Relaxed structures: Pnma PbBi2S4(100) on P63mc CdS(0001)A

2 cells of PbBi2S4(100) on 8 of CdS(0001)A, with [010] along [11-20]; the film is strained by +1.7% and −1.1% in the plane and −0.2% along its normal. The learned potential PET-MAD placed the film on the substrate, for up to three pairs of terminations. DFT then relaxed up to 6 Å on each side of the interface, with the rest of the substrate held and the rest of the film rigid, and the same atoms of each slab alone.

The interface (32 Bi, 56 Cd, 16 Pb and 120 S atoms), relaxed in r2SCAN+rVV10:
224
Lattice="8.2985 0 0 0 14.3734 0 0 0 60.48" pbc="T T F"
Cd 8.237 2.398 7.129
Cd 4.087 9.585 7.129
S 4.138 4.802 8.06
S 8.287 11.988 8.06
S 1.906 1.29 8.425
S 6.316 1.287 8.424
S 8.284 4.655 8.426
S 2.167 8.474 8.424
S 6.056 8.477 8.425
S 4.135 11.841 8.426
Cd 4.098 2.542 9.084
Cd 2.188 5.937 9.084
Cd 6.08 5.955 9.101
Cd 8.247 9.729 9.084
Cd 1.93 13.142 9.101
Cd 6.338 13.124 9.084
Cd 8.265 2.427 9.83
Cd 4.116 9.613 9.83
S 4.149 2.393 11.694
S 2.072 5.99 11.698
S 6.226 5.99 11.705
S 0 9.58 11.694
S 2.077 13.177 11.705
S 6.221 13.177 11.698
S 0.002 2.389 12.202
S 4.152 9.576 12.202
Cd 2.075 1.198 12.62
Cd 6.224 1.198 12.62
Cd 0 4.791 12.62
Cd 4.149 4.791 12.62
Cd 2.075 8.384 12.62
Cd 6.224 8.384 12.62
Cd 0 11.978 12.62
Cd 4.149 11.978 12.62
S 2.075 1.198 15.161
S 6.224 1.198 15.161
S 0 4.791 15.161
S 4.149 4.791 15.161
S 2.075 8.384 15.161
S 6.224 8.384 15.161
S 0 11.978 15.161
S 4.149 11.978 15.161
Cd 0 2.396 16
Cd 4.149 2.396 16
Cd 2.075 5.989 16
Cd 6.224 5.989 16
Cd 0 9.582 16
Cd 4.149 9.582 16
Cd 2.075 13.176 16
Cd 6.224 13.176 16
S 0 2.396 18.541
S 4.149 2.396 18.541
S 2.075 5.989 18.541
S 6.224 5.989 18.541
S 0 9.582 18.541
S 4.149 9.582 18.541
S 2.075 13.176 18.541
S 6.224 13.176 18.541
Cd 2.075 1.198 19.381
Cd 6.224 1.198 19.381
Cd 0 4.791 19.381
Cd 4.149 4.791 19.381
Cd 2.075 8.384 19.381
Cd 6.224 8.384 19.381
Cd 0 11.978 19.381
Cd 4.149 11.978 19.381
S 2.075 1.198 21.922
S 6.224 1.198 21.922
S 0 4.791 21.922
S 4.149 4.791 21.922
S 2.075 8.384 21.922
S 6.224 8.384 21.922
S 0 11.978 21.922
S 4.149 11.978 21.922
Cd 0 2.396 22.761
Cd 4.149 2.396 22.761
Cd 2.075 5.989 22.761
Cd 6.224 5.989 22.761
Cd 0 9.582 22.761
Cd 4.149 9.582 22.761
Cd 2.075 13.176 22.761
Cd 6.224 13.176 22.761
S 6.224 13.239 25.226
S 4.205 2.34 25.324
S 8.245 2.341 25.324
S 2.077 6.064 25.255
S 0.065 9.502 25.296
S 4.086 9.503 25.296
S 2.075 13.227 25.279
S 6.226 6.031 25.355
Cd 0.079 4.753 25.992
Cd 4.075 4.753 25.992
Cd 4.191 11.934 25.956
Cd 8.258 11.933 25.955
Cd 2.075 1.262 26.185
Cd 6.224 8.531 26.2
Cd 6.225 1.114 26.405
Cd 2.076 8.344 26.435
Cd 6.227 5.914 28.329
S 4.363 12.134 28.424
S 8.083 12.132 28.423
S 0.185 4.943 28.55
Cd 2.073 13.01 28.518
S 3.973 4.94 28.55
S 2.076 1.244 28.769
S 6.225 8.423 28.772
S 6.227 1.107 28.929
S 2.076 8.305 28.936
Cd 4.232 2.545 29.299
Cd 8.22 2.549 29.296
Cd 0.099 9.852 29.386
Cd 4.052 9.853 29.385
S 6.223 11.924 31.014
S 2.072 11.986 31.033
Bi 0.063 6.352 31.254
Bi 4.081 6.352 31.252
Bi 4.213 13.581 31.651
Bi 8.23 13.583 31.651
S 0.002 3.604 31.783
S 4.142 3.605 31.783
S 4.15 9.116 31.978
S 8.296 9.116 31.979
S 2.073 0.777 32.762
S 6.221 0.795 32.794
S 6.221 6.275 32.901
S 2.072 6.286 32.967
Bi 2.075 10.407 33.198
Bi 6.224 10.434 33.182
Bi 6.222 3.392 33.544
Bi 2.073 3.281 33.589
S 4.155 12.4 34.089
S 8.288 12.401 34.089
S 0.003 2.003 35.286
S 4.143 2.003 35.285
Pb 2.075 14.265 35.355
Pb 6.224 14.289 35.389
Pb 4.17 7.035 35.544
Pb 8.279 7.035 35.545
S 2.074 9.14 35.644
S 6.224 9.124 35.678
S 2.077 4.981 36.433
S 6.226 4.981 36.433
Bi 0.001 10.652 37.166
Bi 4.15 10.652 37.166
Bi 4.145 3.266 37.587
Bi 8.295 3.266 37.587
S 0 13.328 37.783
S 4.149 13.328 37.783
S 0 7.89 38.18
S 4.149 7.89 38.18
S 2.074 1.763 38.579
S 6.223 1.763 38.579
S 2.073 10.695 38.98
S 6.222 10.695 38.98
Bi 2.074 6.396 39.175
Bi 6.224 6.396 39.175
Bi 2.072 13.371 39.598
Bi 6.221 13.371 39.598
S 0.001 4.678 40.33
S 4.15 4.678 40.33
S 0.001 0.519 41.176
S 4.15 0.519 41.176
Pb 2.072 2.63 41.283
Pb 6.221 2.63 41.283
Pb 0.002 9.821 41.339
Pb 4.151 9.821 41.339
S 2.074 7.712 41.453
S 6.223 7.712 41.453
S 2.071 11.86 42.294
S 6.221 11.86 42.294
Bi 4.147 6.191 43.028
Bi 8.296 6.191 43.028
Bi 0.002 13.575 43.456
Bi 4.151 13.575 43.456
S -0.001 3.517 43.647
S 4.149 3.517 43.647
S 4.148 8.955 44.046
S 8.297 8.955 44.046
S 2.074 0.706 44.445
S 6.223 0.706 44.445
S 2.075 6.144 44.844
S 6.224 6.144 44.844
Bi 2.073 10.447 45.04
Bi 6.222 10.447 45.04
Bi 2.077 3.469 45.465
Bi 6.226 3.469 45.465
S 4.148 12.162 46.195
S 8.297 12.162 46.195
S 4.148 1.941 47.037
S 8.297 1.941 47.037
Pb 2.077 14.205 47.149
Pb 6.226 14.205 47.149
Pb 4.145 7.022 47.203
Pb 8.294 7.022 47.203
S 2.074 9.13 47.318
S 6.223 9.13 47.318
S 2.077 4.981 48.159
S 6.226 4.981 48.159
Bi 4.122 10.735 48.953
Bi 8.272 10.735 48.953
Bi 4.145 3.325 49.278
Bi 8.295 3.325 49.278
S 4.096 13.364 49.399
S 8.245 13.364 49.399
S 4.143 7.822 50.103
S 8.292 7.822 50.103
S 2.07 1.79 50.28
S 6.219 1.79 50.28
S 2.07 10.752 50.787
S 6.219 10.752 50.787
Bi 2.137 6.213 51.126
Bi 6.286 6.213 51.126
Bi 2.139 13.62 51.294
Bi 6.289 13.62 51.294
S 4.126 4.458 52.021
S 8.276 4.458 52.021
Pb 0.027 9.182 52.545
Pb 4.176 9.182 52.545
Pb 2.326 2.461 52.929
Pb 6.475 2.461 52.929
S 4.073 0.285 52.967
S 8.222 0.285 52.967
S 2.09 7.523 53.348
S 6.239 7.523 53.348

The strained slab of Pnma PbBi2S4(100) alone (32 Bi, 16 Pb and 64 S atoms), relaxed in r2SCAN+rVV10:
112
Lattice="8.2985 0 0 0 14.3734 0 0 0 35.84" pbc="T T F"
S 2.072 11.95 6.632
S 6.221 11.95 6.631
Bi 4.145 6.276 7.328
Bi 8.294 6.276 7.328
Bi 4.147 13.472 7.534
Bi 8.296 13.472 7.534
S 4.145 3.581 7.698
S 8.295 3.581 7.698
S 4.147 8.979 7.762
S 8.296 8.979 7.761
S 2.071 0.739 8.637
S 6.221 0.74 8.637
Bi 2.073 10.336 8.836
Bi 6.222 10.336 8.835
S 2.07 6.284 8.923
S 6.22 6.284 8.923
Bi 2.071 3.243 9.436
Bi 6.221 3.243 9.436
S 4.146 12.285 9.874
S 8.295 12.285 9.874
S 4.146 1.923 11.191
S 8.295 1.923 11.191
Pb 2.073 14.218 11.218
Pb 6.223 14.218 11.217
Pb 4.147 7.093 11.43
Pb 8.296 7.093 11.43
S 2.073 9.203 11.442
S 6.222 9.203 11.441
S 2.076 4.975 12.299
S 6.225 4.975 12.299
Bi -0.001 10.646 13.032
Bi 4.149 10.646 13.032
Bi 4.144 3.26 13.453
Bi 8.293 3.26 13.453
S 4.147 13.322 13.649
S 8.297 13.322 13.649
S 4.148 7.884 14.046
S 8.297 7.884 14.046
S 2.072 1.756 14.445
S 6.221 1.756 14.445
S 2.071 10.689 14.845
S 6.221 10.689 14.845
Bi 2.073 6.389 15.041
Bi 6.222 6.389 15.041
Bi 2.071 13.365 15.464
Bi 6.22 13.365 15.464
S -0.001 4.671 16.196
S 4.148 4.671 16.196
S 0 0.513 17.041
S 4.149 0.513 17.041
Pb 2.071 2.623 17.149
Pb 6.22 2.623 17.149
Pb 0 9.815 17.205
Pb 4.15 9.815 17.205
S 2.073 7.706 17.319
S 6.222 7.706 17.319
S 2.07 11.854 18.16
S 6.219 11.854 18.16
Bi 4.145 6.185 18.894
Bi 8.295 6.185 18.894
Bi 0 13.569 19.322
Bi 4.149 13.569 19.322
S 4.147 3.511 19.513
S 8.296 3.511 19.513
S 4.146 8.949 19.912
S 8.296 8.949 19.912
S 2.073 0.7 20.311
S 6.222 0.7 20.311
S 2.074 6.137 20.71
S 6.223 6.137 20.71
Bi 2.072 10.441 20.906
Bi 6.221 10.441 20.906
Bi 2.075 3.462 21.331
Bi 6.225 3.462 21.331
S 4.147 12.156 22.061
S 8.296 12.156 22.061
S 4.146 1.935 22.903
S 8.296 1.935 22.903
Pb 2.076 14.199 23.015
Pb 6.225 14.199 23.015
Pb 4.144 7.016 23.068
Pb 8.293 7.016 23.068
S 2.073 9.124 23.184
S 6.222 9.124 23.184
S 2.076 4.975 24.025
S 6.225 4.975 24.025
Bi 4.121 10.729 24.819
Bi 8.27 10.729 24.819
Bi 4.144 3.319 25.144
Bi 8.293 3.319 25.144
S 4.095 13.357 25.265
S 8.244 13.357 25.265
S 4.142 7.816 25.969
S 8.291 7.816 25.969
S 2.068 1.784 26.146
S 6.218 1.784 26.146
S 2.069 10.745 26.653
S 6.218 10.745 26.653
Bi 2.135 6.207 26.992
Bi 6.285 6.207 26.992
Bi 2.138 13.614 27.16
Bi 6.287 13.614 27.16
S 4.125 4.452 27.887
S 8.274 4.452 27.887
Pb 0.025 9.176 28.411
Pb 4.175 9.176 28.411
S 4.071 0.279 28.833
S 8.22 0.279 28.833
Pb 2.324 2.454 28.794
Pb 6.473 2.454 28.794
S 2.089 7.516 29.213
S 6.238 7.516 29.213

The interface (32 Bi, 56 Cd, 16 Pb and 120 S atoms), relaxed in r2SCAN+rVV10:
224
Lattice="8.2985 0 0 0 14.3734 0 0 0 60.48" pbc="T T F"
Cd 8.237 2.398 6.841
Cd 4.087 9.585 6.841
S 4.138 4.802 7.772
S 8.287 11.988 7.772
S 1.906 1.29 8.137
S 6.316 1.287 8.136
S 8.284 4.655 8.138
S 2.167 8.474 8.136
S 6.056 8.477 8.137
S 4.135 11.841 8.138
Cd 4.098 2.542 8.797
Cd 2.188 5.937 8.796
Cd 6.08 5.955 8.813
Cd 8.247 9.729 8.797
Cd 1.93 13.142 8.813
Cd 6.338 13.124 8.796
Cd 8.265 2.427 9.542
Cd 4.116 9.613 9.542
S 4.149 2.393 11.406
S 2.072 5.99 11.41
S 6.226 5.99 11.417
S 0 9.58 11.406
S 2.077 13.177 11.417
S 6.221 13.177 11.41
S 0.002 2.389 11.914
S 4.152 9.576 11.914
Cd 2.075 1.198 12.332
Cd 6.224 1.198 12.332
Cd 0 4.791 12.332
Cd 4.149 4.791 12.332
Cd 2.075 8.384 12.332
Cd 6.224 8.384 12.332
Cd 0 11.978 12.332
Cd 4.149 11.978 12.332
S 2.075 1.198 14.873
S 6.224 1.198 14.873
S 0 4.791 14.873
S 4.149 4.791 14.873
S 2.075 8.384 14.873
S 6.224 8.384 14.873
S 0 11.978 14.873
S 4.149 11.978 14.873
Cd 0 2.396 15.713
Cd 4.149 2.396 15.713
Cd 2.075 5.989 15.713
Cd 6.224 5.989 15.713
Cd 0 9.582 15.713
Cd 4.149 9.582 15.713
Cd 2.075 13.176 15.713
Cd 6.224 13.176 15.713
S 0 2.396 18.253
S 4.149 2.396 18.253
S 2.075 5.989 18.253
S 6.224 5.989 18.253
S 0 9.582 18.253
S 4.149 9.582 18.253
S 2.075 13.176 18.253
S 6.224 13.176 18.253
Cd 2.075 1.198 19.093
Cd 6.224 1.198 19.093
Cd 0 4.791 19.093
Cd 4.149 4.791 19.093
Cd 2.075 8.384 19.093
Cd 6.224 8.384 19.093
Cd 0 11.978 19.093
Cd 4.149 11.978 19.093
S 2.075 1.198 21.634
S 6.224 1.198 21.634
S 0 4.791 21.634
S 4.149 4.791 21.634
S 2.075 8.384 21.634
S 6.224 8.384 21.634
S 0 11.978 21.634
S 4.149 11.978 21.634
Cd 0 2.396 22.473
Cd 4.149 2.396 22.473
Cd 2.075 5.989 22.473
Cd 6.224 5.989 22.473
Cd 0 9.582 22.473
Cd 4.149 9.582 22.473
Cd 2.075 13.176 22.473
Cd 6.224 13.176 22.473
S 0.058 2.435 24.995
S 4.253 2.433 24.995
S 2.092 5.985 24.977
S 6.238 5.954 25.047
S 4 9.617 25.005
S 8.206 9.623 24.998
S 6.201 13.135 24.992
S 2.119 13.125 25.057
Cd 2.156 1.214 25.686
Cd 6.099 8.411 25.705
Cd 6.311 1.148 25.754
Cd 1.942 8.351 25.837
Cd 0.074 4.81 25.92
Cd 4.109 4.801 25.93
Cd 8.273 12.004 25.883
Cd 4.218 11.939 26.02
S 2.284 1.254 28.21
S 5.92 8.424 28.23
S 6.463 1.216 28.267
S 1.697 8.305 28.327
Cd 6.2 5.924 28.44
S 8.21 12.149 28.445
S 0.15 4.941 28.475
S 3.946 4.926 28.465
Cd 2.162 13.15 28.507
S 4.33 11.986 28.596
Cd 4.384 2.549 28.953
Cd 8.009 9.707 28.994
Cd 0.212 2.528 29.063
Cd 3.753 9.55 29.069
Pb 6.558 13.801 30.328
Pb 1.165 6.776 30.817
S 4.766 1.445 31.214
S 0.428 1.199 31.26
S 7.49 8.824 31.36
S 3.175 8.766 31.462
Pb 4.99 6.406 31.562
Pb 2.72 14.108 31.876
S 3.067 4.59 32.342
S 7.009 4.455 32.383
Bi 0.924 9.768 33.187
Bi 5.103 9.994 33.208
Bi 0.648 2.716 33.411
Bi 4.955 2.876 33.387
S 5.062 12.773 33.533
S 0.921 12.648 33.644
S 0.929 7.204 33.982
S 5.101 7.327 34.137
S 2.84 1.16 34.319
S 7.069 1.28 34.518
S 3.209 10.099 34.998
S 7.19 10.103 34.963
Bi 2.956 5.788 35.081
Bi 7.147 5.801 35.073
Bi 7.172 12.882 35.358
Bi 3.031 12.815 35.462
S 0.916 4.096 36.229
S 5.065 4.096 36.229
S 0.916 14.311 37.075
S 5.066 14.311 37.075
Pb 2.988 2.049 37.182
Pb 7.137 2.049 37.182
Pb 0.917 9.24 37.238
Pb 5.066 9.24 37.238
S 2.99 7.131 37.352
S 7.139 7.131 37.352
S 2.987 11.279 38.193
S 7.136 11.279 38.193
Bi 0.913 5.61 38.927
Bi 5.062 5.61 38.927
Bi 0.917 12.994 39.355
Bi 5.066 12.994 39.355
S 0.915 2.936 39.546
S 5.064 2.936 39.546
S 0.914 8.374 39.944
S 5.063 8.374 39.944
S 2.99 0.125 40.344
S 7.139 0.125 40.344
S 2.99 5.562 40.743
S 7.14 5.562 40.743
Bi 2.988 9.866 40.939
Bi 7.138 9.866 40.939
Bi 2.992 2.888 41.364
Bi 7.141 2.888 41.364
S 0.914 11.581 42.094
S 5.064 11.581 42.094
S 0.914 1.359 42.936
S 5.063 1.359 42.936
Pb 2.992 13.624 43.048
Pb 7.142 13.624 43.048
Pb 0.911 6.441 43.101
Pb 5.06 6.441 43.101
S 2.99 8.549 43.217
S 7.139 8.549 43.217
S 2.992 4.4 44.058
S 7.142 4.4 44.058
Bi 0.916 10.071 44.791
Bi 5.065 10.071 44.791
Bi 0.911 2.685 45.213
Bi 5.061 2.685 45.213
S 0.915 12.747 45.409
S 5.064 12.747 45.409
S 0.915 7.309 45.805
S 5.065 7.309 45.805
S 2.989 1.181 46.204
S 7.138 1.181 46.204
S 2.988 10.114 46.605
S 7.137 10.114 46.605
Bi 2.99 5.814 46.8
Bi 7.139 5.814 46.8
Bi 2.988 12.79 47.224
Bi 7.137 12.79 47.224
S 0.916 4.096 47.955
S 5.065 4.096 47.955
Pb 2.997 1.954 48.826
Pb 7.147 1.954 48.826
S 0.916 14.238 48.814
S 5.065 14.238 48.814
S 2.986 7.144 49.069
S 7.135 7.144 49.069
Pb 0.919 9.225 49.06
Pb 5.068 9.225 49.06
S 2.987 11.125 50.404
S 7.136 11.125 50.404
Bi 0.913 5.825 50.844
Bi 5.062 5.825 50.844
S 0.913 2.81 51.331
S 5.062 2.81 51.331
Bi 0.918 13.097 51.453
Bi 5.067 13.097 51.453
S 0.913 8.315 51.632
S 5.062 8.315 51.632
S 2.989 0.09 52.481
S 7.139 0.09 52.481
S 2.985 5.524 52.598
S 7.134 5.524 52.598
Bi 2.989 9.949 52.743
Bi 7.139 9.949 52.743
Bi 2.984 2.807 52.913
Bi 7.133 2.807 52.913
S 0.913 11.485 53.633
S 5.062 11.485 53.633

The strained slab of Pnma PbBi2S4(100) alone (32 Bi, 16 Pb and 64 S atoms), relaxed in r2SCAN+rVV10:
112
Lattice="8.2985 0 0 0 14.3734 0 0 0 35.84" pbc="T T F"
S 3.589 6.324 6.641
S 7.738 6.326 6.644
Pb 3.751 1.246 7.039
Pb 7.902 1.246 7.041
S 1.44 13.524 7.005
S 5.588 13.524 7.004
Pb 1.52 7.974 7.417
Pb 5.667 7.974 7.417
S 1.463 3.282 7.961
S 5.612 3.281 7.961
Bi 3.696 12.423 8.694
Bi 7.845 12.42 8.695
Bi 3.622 5.009 8.861
Bi 7.77 5.008 8.862
S 7.724 9.546 9.205
S 3.574 9.55 9.206
S 3.569 0.594 9.704
S 7.718 0.592 9.705
S 1.486 6.642 9.89
S 5.636 6.643 9.89
S 1.463 12.168 10.558
S 5.612 12.168 10.557
Bi 1.492 2.127 10.682
Bi 5.642 2.127 10.682
Bi 1.474 9.491 11.028
Bi 5.624 9.491 11.028
S 3.577 3.785 11.811
S 7.726 3.785 11.811
S 3.577 7.943 12.656
S 7.726 7.943 12.656
Pb 1.499 5.833 12.764
Pb 5.648 5.833 12.764
Pb 3.578 13.015 12.82
Pb 7.727 13.015 12.82
S 1.501 0.751 12.934
S 5.65 0.751 12.934
S 1.498 10.976 13.775
S 5.647 10.976 13.775
Bi 3.574 2.271 14.509
Bi 7.723 2.271 14.509
Bi 3.578 9.261 14.937
Bi 7.727 9.261 14.937
S 3.576 4.946 15.128
S 7.725 4.946 15.128
S 3.575 13.881 15.526
S 7.724 13.881 15.526
S 1.501 7.757 15.926
S 5.65 7.757 15.926
S 1.502 2.319 16.325
S 5.651 2.319 16.325
Bi 1.5 12.389 16.521
Bi 5.649 12.389 16.521
Bi 1.504 4.994 16.946
Bi 5.653 4.994 16.946
S 3.575 10.674 17.676
S 7.724 10.674 17.676
S 3.575 6.522 18.518
S 7.724 6.522 18.518
Pb 1.504 8.631 18.63
Pb 5.653 8.631 18.63
Pb 3.572 1.44 18.683
Pb 7.721 1.44 18.683
S 1.501 13.706 18.799
S 5.651 13.706 18.799
S 1.504 3.481 19.64
S 5.653 3.481 19.64
Bi 3.577 12.184 20.373
Bi 7.726 12.184 20.373
Bi 3.572 5.196 20.795
Bi 7.722 5.196 20.795
S 3.576 9.508 20.991
S 7.725 9.508 20.991
S 3.576 0.572 21.387
S 7.726 0.572 21.387
S 1.501 6.7 21.786
S 5.65 6.7 21.786
S 1.5 12.14 22.187
S 5.649 12.14 22.187
Bi 1.501 2.067 22.382
Bi 5.651 2.067 22.382
Bi 1.499 9.464 22.806
Bi 5.648 9.464 22.806
S 3.577 3.785 23.537
S 7.726 3.785 23.537
Pb 1.509 5.927 24.408
Pb 5.658 5.927 24.408
S 3.577 8.017 24.396
S 7.726 8.017 24.396
Pb 3.58 13.03 24.642
Pb 7.729 13.03 24.642
S 1.498 0.737 24.651
S 5.647 0.737 24.651
S 1.498 11.13 25.986
S 5.647 11.13 25.986
Bi 3.574 2.056 26.426
Bi 7.723 2.056 26.426
S 3.574 5.071 26.912
S 7.723 5.071 26.912
Bi 3.579 9.158 27.035
Bi 7.728 9.158 27.035
S 3.574 13.939 27.213
S 7.723 13.939 27.213
S 1.501 7.791 28.063
S 5.65 7.791 28.063
S 1.497 2.358 28.18
S 5.646 2.358 28.18
Bi 1.501 12.306 28.325
Bi 5.65 12.306 28.325
Bi 1.495 5.075 28.495
Bi 5.645 5.075 28.495
S 3.574 10.77 29.215
S 7.723 10.77 29.215
